Relaxed surfaces of Li2SnZnTe4 (I-4)

Miller indices refer to the conventional cell with roughly a = 6.4 Å, c = 12.2 Å. A slab's termination, or an adsorbate's site, needn't be the most stable one. Unless it was free, the lattice is the bulk crystal's, which may come from another functional.

A (101) slab (6 Li, 3 Sn, 12 Te and 3 Zn atoms), relaxed in r2SCAN+rVV10 with the first 12 atoms held:
24
Lattice="6.3841 0 0 -3.192 6.8583 0 0 0 30.5292" pbc="T T F"
Zn 0 1.201 11.378
Te 1.636 6.054 12.088
Li 3.192 3.887 12.79
Te 1.562 1.754 13.427
Li 0 6.573 14.203
Te -1.636 4.537 14.974
Sn 0 2.401 15.616
Te 4.822 0.231 16.323
Zn 3.192 5.088 17.028
Te 1.636 3.083 17.739
Li 3.192 0.916 18.441
Te -1.63 5.641 19.077
Te 1.146 4.665 7.532
Li 2.985 6.508 7.722
Li 2.897 2.987 8.742
Te 1.608 0.67 9.323
Sn 0.037 5.34 9.958
Te 4.805 3.196 10.629
Li 0.082 3.735 20.003
Te 4.857 1.601 20.48
Sn 3.205 6.269 21.326
Zn 2.843 1.957 22.038
Te 1.61 4.209 22.207
Te 1.67 0.108 23.352

A (100) slab (8 Li, 4 Sn, 16 Te and 4 Zn atoms), relaxed in r2SCAN+rVV10:
32
Lattice="6.3841 0 0 0 12.1403 0 0 0 26.9797" pbc="T T F"
Te 4.395 3.632 7.118
Te 2.233 1.885 7.451
Sn 3.837 11.909 8.665
Zn 6.256 2.905 8.914
Li 3.61 5.602 8.882
Li 6.005 9.719 9.014
Te 1.412 4.674 10.129
Te 1.754 10.724 10.234
Te 4.653 7.726 10.295
Te 4.986 1.453 10.617
Li 3.156 3.125 11.712
Sn 6.347 6.216 11.915
Zn 3.106 9.221 11.876
Li 0.208 12.034 12.066
Te 1.604 1.723 13.509
Te 4.827 4.494 13.461
Te 1.588 7.793 13.471
Te 4.749 10.564 13.518
Li 2.984 5.964 14.914
Sn 3.229 0.146 15.065
Zn 0.086 3.151 15.104
Li 0.036 9.195 15.268
Te 4.59 7.523 16.362
Te 4.923 1.656 16.685
Te 1.438 4.654 16.746
Te 1.78 10.744 16.85
Li 3.571 3.649 17.966
Zn 3.32 8.975 18.066
Li 5.967 11.672 18.098
Sn 5.739 5.839 18.315
Te 0.959 7.955 19.529
Te 5.181 9.702 19.862

A (101) slab (12 Li, 6 Sn, 24 Te and 6 Zn atoms), relaxed in r2SCAN+rVV10 with the first 26 atoms held:
48
Lattice="7.5647 0 0 -2.1771 11.5757 0 0 0 31.2313" pbc="T T F"
Zn 3.782 5.281 11.378
Zn -1.089 11.069 11.378
Te -0.072 1.75 12.088
Te 2.622 7.538 12.088
Li 4.871 1.254 12.79
Li 0 7.042 12.79
Te 3.625 3.632 13.427
Te -1.246 9.42 13.427
Li 1.089 3.014 14.203
Li 3.782 8.802 14.203
Te -0.067 5.357 14.974
Te 2.626 11.145 14.974
Sn 4.871 4.775 15.616
Sn 0 10.562 15.616
Te 0.869 1.318 16.323
Te 3.562 7.106 16.323
Zn 5.959 0.747 17.028
Zn 1.089 6.535 17.028
Te 4.799 3.004 17.739
Te -0.072 8.792 17.739
Li 2.177 2.508 18.441
Li 4.871 8.295 18.441
Te 0.931 4.886 19.077
Te 3.625 10.673 19.077
Li 5.959 4.268 19.853
Li 1.089 10.056 19.853
Te 6.413 2.699 7.642
Te 1.608 8.407 7.564
Li 7.229 0.207 7.728
Li -0.694 7.535 8.666
Li 4.093 2.001 8.887
Te 2.619 4.245 9.276
Te 5.339 9.751 9.408
Sn 0.054 3.525 9.94
Sn 2.619 9.235 9.879
Te 3.58 0.042 10.72
Te 6.277 5.831 10.728
Te 4.684 6.596 20.57
Te 2.234 0.82 20.719
Sn 7.054 0.401 21.201
Sn 2.043 6.073 21.298
Zn 3.33 2.681 22.133
Zn 5.713 8.322 22.095
Te 0.745 8.403 22.136
Te 5.902 2.716 22.202
Li 2.056 10.744 22.629
Te 4.701 10.285 23.395
Te 2.087 4.438 23.473

A (112) slab (6 Li, 3 Sn, 12 Te and 3 Zn atoms), relaxed in r2SCAN+rVV10 with the first 8 atoms held:
24
Lattice="7.5647 0 0 0 9.0284 0 0 0 22.5165" pbc="T T F"
Te 0.931 2.253 10.762
Te 0.869 6.775 10.847
Te 4.804 4.567 10.89
Te 4.799 8.976 10.896
Li 2.177 0 11.754
Li 5.959 2.257 11.754
Sn 2.177 4.514 11.754
Zn 5.959 6.771 11.754
Te 4.04 7.371 6.723
Te 7.438 1.119 7.034
Li 1.425 7.867 7.133
Te 3.658 2.841 7.237
Sn 4.93 0.509 8.074
Li 4.869 5.209 8.181
Zn 1.295 2.937 8.277
Te 0.281 5.573 8.367
Te 5.95 6.838 14.382
Te 5.823 2.177 14.518
Te 1.945 8.93 14.463
Zn 3.299 2.049 14.606
Te 2.111 4.388 14.557
Li 7.002 4.488 14.978
Li 3.392 6.747 14.996
Sn 7.007 8.999 15.934

A (114) slab (10 Li, 5 Sn, 20 Te and 5 Zn atoms), relaxed in r2SCAN+rVV10 with the first 12 atoms held:
40
Lattice="9.0284 0 0 4.5142 10.8793 0 0 0 26.8782" pbc="T T F"
Sn 4.514 7.133 12.118
Li 9.028 7.133 12.118
Te 4.462 9.898 12.177
Te 9.081 9.891 12.182
Te 2.261 2.542 13.287
Te 6.767 2.455 13.345
Li 6.771 10.7 13.378
Zn 11.286 10.7 13.378
Li 4.514 3.387 14.637
Sn 9.028 3.387 14.637
Te 4.567 6.145 14.701
Te 8.976 6.151 14.696
Te 8.97 5.462 7.643
Te 11.215 10.002 8.024
Te 6.876 9.57 8.233
Li 10.936 7.327 8.423
Zn 7.467 7.163 8.859
Te 9.042 3.246 9.342
Li 4.474 10.423 9.419
Te 4.317 2.612 9.479
Sn 9.069 10.741 9.507
Li 6.656 3.3 10.688
Zn 2.211 3.514 10.768
Te 11.322 6.171 10.859
Te 6.763 6.007 11.051
Te 11.283 9.63 15.802
Zn 6.797 6.901 15.909
Te 6.8 9.573 15.931
Li 11.231 6.866 15.963
Li 4.511 10.597 17.012
Te 4.599 2.389 17.168
Te 9.121 2.435 17.296
Sn 9.074 10.455 17.289
Zn 2.405 3.494 17.78
Li 6.773 3.371 18.375
Te 6.607 6.039 18.427
Sn 4.355 7.736 18.454
Te 11.255 5.894 18.648
Li 8.919 7.317 19.119
Te 9.528 9.803 19.831

A (211) slab (8 Li, 4 Sn, 16 Te and 4 Zn atoms), relaxed in r2SCAN+rVV10 with the first 12 atoms held:
32
Lattice="7.5647 0 0 -0.5168 11.7673 0 0 0 25.0822" pbc="T T F"
Li 2.177 6.69 10.614
Te 7.12 7.503 10.895
Zn 1.089 2.479 11.309
Te 6.179 3.316 11.661
Sn 7.048 10.036 12.004
Te 4.421 10.814 12.384
Li 5.959 5.825 12.698
Te 3.423 6.742 13.075
Li 4.871 1.613 13.393
Te 2.249 2.426 13.674
Zn 3.266 9.17 14.088
Te 0.792 10.006 14.44
Te 6.129 5.195 7.564
Te 4.834 0.885 7.923
Li 1.337 6.106 7.903
Li 7.428 0.628 8.272
Te 3.056 8.258 8.567
Zn 5.254 7.169 9.014
Sn 4.912 3.291 9.18
Te 2.254 4.054 9.545
Li 3.425 10.693 9.733
Te 1.407 0.012 10.377
Sn 2.209 4.962 14.8
Te 7.143 5.768 15.239
Li 1.25 0.744 15.597
Te 6.204 1.575 15.858
Li 6.752 8.401 15.947
Zn 5.535 4.017 16.266
Te 4.129 8.964 16.636
Sn 3.822 11.647 16.977
Te 3.459 5.1 17.229
Te 2.239 0.825 18.171
